Relaxed surfaces of AgVO3 (Cm)

Miller indices refer to the conventional cell with roughly a = 18.0 Å, b = 3.6 Å, c = 8.0 Å, beta = 104.5°. A slab's termination, or an adsorbate's site, needn't be the most stable one. Unless it was free, the lattice is the bulk crystal's, which may come from another functional.

A (40-1) slab (24 Ag, 72 O and 24 V atoms), relaxed in r2SCAN with the first 46 atoms held:
120
Lattice="7.1055 0 0 1.7764 16.2912 0 0 0 27.4827" pbc="T T F"
O 1.776 8.153 11.475
O 5.329 8.153 11.475
Ag 1.776 3.97 11.588
Ag 5.329 3.97 11.588
O 3.553 16.135 11.718
O 7.106 16.135 11.718
Ag 3.553 1.262 12.317
Ag 7.106 1.262 12.317
O 1.776 14.138 12.382
O 5.329 14.138 12.382
V 3.553 14.663 12.532
V 7.106 14.663 12.532
O 3.553 12.521 12.616
O 7.106 12.521 12.616
O 3.553 5.156 12.745
O 7.106 5.156 12.745
O 1.776 10.456 12.882
O 5.329 10.456 12.882
V 1.776 12.104 13.08
V 5.329 12.104 13.08
O 1.776 2.421 13.363
O 5.329 2.421 13.363
Ag 1.776 8.5 13.967
Ag 5.329 8.5 13.967
O 3.553 15.11 14.158
O 7.106 15.11 14.158
V 3.553 5.422 14.379
V 7.106 5.422 14.379
O 3.553 7.101 14.541
O 7.106 7.101 14.541
O 1.776 12.355 14.719
O 5.329 12.355 14.719
O 1.776 5.062 14.853
O 5.329 5.062 14.853
V 1.776 2.881 14.991
V 5.329 2.881 14.991
O 3.553 3.428 15.09
O 7.106 3.428 15.09
Ag 1.776 16.286 15.178
Ag 5.329 16.286 15.178
O 1.776 1.398 15.782
O 5.329 1.398 15.782
Ag 3.553 13.506 15.895
Ag 7.106 13.506 15.895
O 3.553 9.38 16.026
O 7.106 9.38 16.026
O 5.305 6.525 7.392
O 1.752 6.552 7.422
Ag 1.768 10.818 7.521
O 3.523 4.579 8.003
O 7.084 4.578 8.003
Ag 3.558 7.899 8.129
Ag 7.076 7.9 8.127
O 1.751 3.047 8.32
O 5.303 3.041 8.308
V 1.75 5.119 8.283
V 5.303 5.107 8.271
O 3.518 0.982 8.45
O 7.095 0.984 8.443
O 3.494 11.921 8.413
O 7.153 11.926 8.414
V 3.521 2.602 8.766
V 7.076 2.601 8.764
O 1.774 9.091 9.017
O 5.326 9.086 9.014
Ag 2.7 15.623 9.356
Ag 6.156 15.592 9.379
O 1.752 5.58 9.895
O 5.306 5.579 9.879
V 3.558 12.187 10.015
V 7.102 12.187 10.018
O 3.558 13.859 10.2
O 7.078 13.857 10.209
O 3.536 2.791 10.419
O 7.082 2.788 10.418
O 1.774 11.787 10.534
O 5.326 11.764 10.511
V 5.328 9.614 10.605
V 1.775 9.623 10.653
O 3.544 10.143 10.724
O 7.111 10.144 10.724
Ag 3.55 6.771 10.96
Ag 7.089 6.771 10.958
Ag 1.785 10.78 16.502
Ag 5.323 10.78 16.499
O 1.771 7.422 16.765
O 5.334 7.423 16.765
O 7.105 5.781 16.949
V 3.553 7.938 16.924
V 7.105 7.928 16.878
O 3.553 5.797 16.97
O 1.784 14.733 17.055
O 5.327 14.736 17.055
O 1.785 3.683 17.247
O 5.32 3.683 17.247
V 1.781 5.34 17.453
V 5.324 5.34 17.454
O 3.556 11.965 17.646
O 7.109 11.967 17.628
Ag 1.788 1.636 18.206
Ag 5.331 1.636 18.206
O 3.553 8.476 18.51
O 7.106 8.458 18.509
V 1.779 14.97 18.696
V 5.333 14.968 18.697
O 3.556 0.326 18.957
O 7.11 0.328 18.95
O 1.727 5.587 19.061
O 5.378 5.587 19.062
V 3.556 12.472 19.239
V 7.109 12.46 19.226
O 3.556 14.559 19.173
O 7.109 14.563 19.16
Ag 1.794 9.686 19.374
Ag 5.314 9.687 19.372
O 1.774 13.016 19.497
O 5.338 13.015 19.497
Ag 7.106 6.669 19.957
O 7.109 11.038 20.099
O 3.555 11.069 20.135

A (010) slab (24 Ag, 72 O and 24 V atoms), relaxed in r2SCAN with the first 40 atoms held:
120
Lattice="8.0118 0 0 3.4369 17.518 0 0 0 23.4419" pbc="T T F"
Ag 5.419 1.719 10.833
O 3.082 2.488 10.833
O 8.333 3.5 10.833
V 2.412 4.005 10.833
O 3.695 5.057 10.833
Ag 5.928 5.195 10.833
O 1.291 6.296 10.833
V 3.204 7.353 10.833
O 4.88 7.483 10.833
O 2.716 8.973 10.833
Ag 8.468 9.637 10.833
O 6.182 10.239 10.833
O 4.005 11.745 10.833
V 5.684 11.85 10.833
O 7.535 12.931 10.833
O 5.128 14.222 10.833
V 6.457 15.261 10.833
O 8.521 15.734 10.833
O 5.803 16.782 10.833
Ag 3.451 17.505 10.833
O 5.004 0.214 12.609
Ag 2.743 0.878 12.609
O 0.457 1.48 12.609
O 6.293 2.986 12.609
V 7.972 3.091 12.609
O 1.811 4.172 12.609
O 7.416 5.463 12.609
V 8.745 6.502 12.609
O 2.796 6.975 12.609
O 8.09 8.023 12.609
Ag 5.738 8.746 12.609
Ag 3.132 10.478 12.609
O 8.806 11.247 12.609
O 6.046 12.259 12.609
V 8.137 12.764 12.609
O 9.419 13.816 12.609
Ag 3.641 13.954 12.609
O 7.016 15.055 12.609
V 8.929 16.112 12.609
O 10.604 16.242 12.609
O 3.066 5.536 6.472
O 5.735 13.788 6.519
O 2.162 8.568 6.682
O 6.461 10.723 6.688
O 2.871 2.963 6.864
O 6.083 16.337 6.858
Ag 8.346 9.7 6.971
O 8.324 3.69 7.183
V 1.958 4.306 7.241
O 8.607 15.539 7.234
V 2.915 7.212 7.25
O 4.575 7.615 7.33
V 5.8 12.123 7.301
V 6.933 14.954 7.259
O 9.027 6.265 7.414
O 7.786 13.013 7.429
O 4.158 11.835 7.555
Ag 4.693 2.92 7.842
Ag 4.237 16.341 7.818
Ag 5.771 5.969 7.955
Ag 2.774 0.847 8.827
Ag 5.67 8.989 8.839
Ag 3.144 10.347 8.897
O 4.834 0.083 8.976
O 0.711 1.623 8.954
O 6.372 2.808 9.029
V 8.031 3.137 8.984
O 1.918 4.232 9.009
O 2.647 7.07 9.042
Ag 3.652 13.643 9.041
O 6.925 15.028 9.019
V 8.931 16.061 8.994
V 8.619 6.563 9.069
O 7.859 8.036 9.119
O 8.979 11.183 9.078
O 6.186 12.193 9.079
V 8.284 12.705 9.066
O 10.592 16.367 9.063
O 7.408 5.303 9.176
O 9.478 13.891 9.227
O 3.753 5.132 14.215
O 5.12 14.062 14.266
O 5.572 16.795 14.323
O 3.255 2.424 14.364
O 8.474 3.434 14.362
V 2.56 3.945 14.376
Ag 5.94 4.884 14.401
O 9.213 6.269 14.423
V 3.206 7.302 14.448
O 4.868 7.608 14.379
O 4.085 11.567 14.413
O 7.642 12.991 14.433
V 6.331 15.323 14.373
O 8.371 15.829 14.4
Ag 5.432 1.588 14.545
O 2.546 8.842 14.466
O 6.436 10.382 14.488
V 5.744 11.896 14.458
Ag 7.957 0.23 14.603
Ag 8.499 9.606 14.615
Ag 3.483 14.728 15.487
Ag 6.525 7.582 15.624
Ag 2.405 11.679 15.6
O 6.445 3.076 15.887
O 2.062 4.254 16.013
O 6.739 15.024 16.028
V 8.087 3.364 16.141
O 10.299 16.374 16.112
V 9.22 6.195 16.182
O 2.883 6.78 16.208
V 7.683 13.065 16.201
V 8.64 15.971 16.192
O 6.036 12.449 16.259
Ag 2.621 0.941 16.471
O 8.37 7.578 16.584
O 8.595 11.722 16.578
O 0.736 1.964 16.754
O 7.886 17.327 16.76
O 8.023 5.029 16.923
O 8.791 14.296 16.97

A (40-1) slab (12 Ag, 36 O and 12 V atoms), relaxed in r2SCAN with the first 22 atoms held:
60
Lattice="3.5528 0 0 1.7764 16.2912 0 0 0 27.3519" pbc="T T F"
Ag 1.776 3.97 11.457
O 3.553 16.135 11.588
Ag 3.553 1.262 12.186
O 1.776 14.138 12.251
V 3.553 14.663 12.401
O 3.553 12.521 12.485
O 3.553 5.156 12.615
O 1.776 10.456 12.752
V 1.776 12.104 12.949
O 1.776 2.421 13.232
Ag 1.776 8.5 13.836
O 3.553 15.11 14.028
V 3.553 5.422 14.248
O 3.553 7.101 14.41
O 1.776 12.355 14.588
O 1.776 5.062 14.722
V 1.776 2.881 14.86
O 3.553 3.428 14.959
Ag 1.776 16.286 15.047
O 1.776 1.398 15.651
Ag 3.553 13.506 15.764
O 3.553 9.38 15.895
O 1.776 6.493 7.317
O 3.553 4.546 7.946
Ag 3.553 7.932 7.94
V 1.776 5.085 8.199
O 1.776 2.997 8.265
O 3.553 11.995 8.322
O 3.553 0.936 8.472
V 3.553 2.546 8.72
O 1.776 9.082 8.867
Ag 1.776 15.245 9.44
O 1.776 5.589 9.809
V 3.553 12.195 9.885
O 3.553 13.91 10.14
O 3.553 2.788 10.384
V 1.776 9.655 10.431
O 1.776 11.801 10.444
O 3.553 10.173 10.552
Ag 3.553 6.855 10.762
O 1.776 8.214 11.357
Ag 1.776 10.82 16.308
O 1.776 7.392 16.589
V 3.553 7.914 16.675
O 3.553 5.738 16.87
O 1.776 14.689 16.979
O 1.776 3.662 17.176
V 1.776 5.297 17.301
O 3.553 11.934 17.529
Ag 1.776 1.467 17.993
O 3.553 8.435 18.328
V 1.776 14.906 18.616
O 3.553 0.266 18.884
O 1.776 5.6 18.959
V 3.553 12.405 19.126
O 3.553 14.49 19.088
Ag 1.776 9.657 19.224
O 1.776 12.941 19.406
Ag 3.553 6.723 19.785
O 3.553 10.97 19.996

A (100) slab (16 Ag, 48 O and 16 V atoms), relaxed in r2SCAN with the first 42 atoms held:
80
Lattice="7.1055 0 0 0 8.0118 0 0 0 32.078" pbc="T T F"
Ag 0 0.456 11.722
Ag 3.553 0.456 11.722
O 0 6.182 12.324
O 3.553 6.182 12.324
Ag 1.776 3.132 12.563
Ag 5.329 3.132 12.563
O 1.776 0.795 13.332
O 5.329 0.795 13.332
O 0 4.005 13.83
O 3.553 4.005 13.83
V 0 5.684 13.935
V 3.553 5.684 13.935
O 1.776 6.046 14.344
O 5.329 6.046 14.344
V 1.776 0.125 14.849
V 5.329 0.125 14.849
O 0 7.535 15.016
O 3.553 7.535 15.016
O 1.776 1.408 15.902
O 5.329 1.408 15.902
Ag 1.776 3.641 16.039
Ag 5.329 3.641 16.039
O 0 5.128 16.307
O 3.553 5.128 16.307
O 1.776 7.016 17.141
O 5.329 7.016 17.141
V 0 6.457 17.346
V 3.553 6.457 17.346
O 0 0.509 17.819
O 3.553 0.509 17.819
V 1.776 0.917 18.197
V 5.329 0.917 18.197
O 1.776 2.593 18.327
O 5.329 2.593 18.327
O 0 5.803 18.867
O 3.553 5.803 18.867
Ag 0 3.451 19.591
Ag 3.553 3.451 19.591
O 1.776 0.429 19.817
O 5.329 0.429 19.817
Ag 1.776 6.18 20.481
Ag 5.329 6.18 20.481
O 1.7 7.783 7.399
O 5.405 7.783 7.399
Ag 0 6.392 7.778
O 3.553 1.491 8.42
O 0 1.532 8.452
V 1.789 0.894 8.574
V 5.316 0.894 8.574
O 1.783 2.965 8.964
O 5.322 2.965 8.964
O 0 4.928 9.4
V 0 3.227 9.464
V 3.553 3.262 9.492
O 3.553 4.924 9.525
O 1.77 0.118 10.063
O 5.335 0.118 10.063
Ag 1.785 5.819 10.763
Ag 5.321 5.819 10.763
O 0 2.799 11.075
O 3.553 2.758 11.092
O 1.771 3.81 21.082
O 5.335 3.81 21.082
Ag 0 0.811 21.217
Ag 3.553 0.81 21.531
O 3.553 6.522 22.049
O 0 6.504 22.142
V 1.789 3.38 22.697
V 5.317 3.38 22.697
O 1.669 1.693 22.774
O 5.437 1.693 22.774
O 3.553 3.592 23.165
O 0 3.687 23.25
V 0 5.698 23.614
V 3.553 5.789 23.579
O 1.798 5.105 23.71
O 5.308 5.105 23.71
Ag 0 0.791 24.131
O 3.553 6.935 24.673
O 0 6.756 24.861

A (60-1) slab (16 Ag, 48 O and 16 V atoms), relaxed in r2SCAN with the first 26 atoms held:
80
Lattice="3.5528 0 0 1.7764 23.4455 0 0 0 27.8195" pbc="T T F"
O 3.553 7.094 11.388
O 1.776 21.526 12.259
O 3.553 18.724 12.363
O 1.776 12.225 12.528
O 3.553 15.037 12.483
O 3.553 9.061 13.266
O 1.776 3.265 13.367
O 3.553 5.344 13.485
O 1.776 6.976 13.551
Ag 1.776 16.006 13.702
V 3.553 7.465 13.796
V 1.776 4.848 13.864
Ag 3.553 13.141 13.896
V 1.776 21.487 13.914
V 3.553 18.877 14.048
Ag 1.776 1.143 14.074
Ag 1.776 10.345 14.115
O 1.776 19.397 14.246
O 3.553 21.046 14.313
O 1.776 23.108 14.381
O 3.553 17.274 14.553
O 1.776 14.094 15.252
O 3.553 11.292 15.356
O 1.776 4.794 15.521
O 3.553 7.605 15.476
O 3.553 19.279 16.36
O 1.776 18.582 7.051
O 1.776 0.685 7.24
O 3.553 20.575 7.472
O 1.776 22.146 7.469
V 1.776 19.977 7.789
V 3.553 22.528 7.841
Ag 3.553 1.749 8.148
Ag 1.776 4.492 8.18
O 3.553 5.516 9.236
O 1.776 2.643 9.406
O 1.776 19.714 9.473
O 3.553 22.648 9.512
O 3.553 16.386 10.217
O 1.776 10.704 10.335
O 3.553 12.76 10.482
O 1.776 14.339 10.457
V 3.553 14.85 10.808
Ag 3.553 20.523 10.849
Ag 1.776 23.373 10.829
V 3.553 5.483 10.906
V 1.776 12.268 10.857
Ag 1.776 17.808 10.899
V 1.776 2.844 11.113
Ag 1.776 8.677 11.091
O 3.553 3.404 11.262
O 1.776 5.06 11.294
O 1.776 1.27 11.621
O 3.553 1.582 16.207
O 1.776 21.402 16.48
O 3.553 23.009 16.609
Ag 1.776 8.59 16.699
V 1.776 23.429 16.846
Ag 3.553 5.684 16.87
V 1.776 14.073 16.907
V 3.553 20.871 16.933
Ag 1.776 2.782 16.971
V 3.553 11.539 17.004
Ag 3.553 17.172 16.995
O 3.553 13.543 17.3
O 1.776 11.974 17.368
O 1.776 15.639 17.429
O 3.553 9.971 17.689
O 3.553 3.808 18.259
O 1.776 6.685 18.266
O 3.553 0.222 18.504
O 3.553 20.799 18.513
Ag 1.776 1.082 19.598
Ag 3.553 9.07 19.674
V 3.553 3.938 19.925
V 1.776 6.468 19.918
O 1.776 4.458 20.301
O 3.553 6.017 20.272
O 3.553 2.397 20.51
O 1.776 8.007 20.607
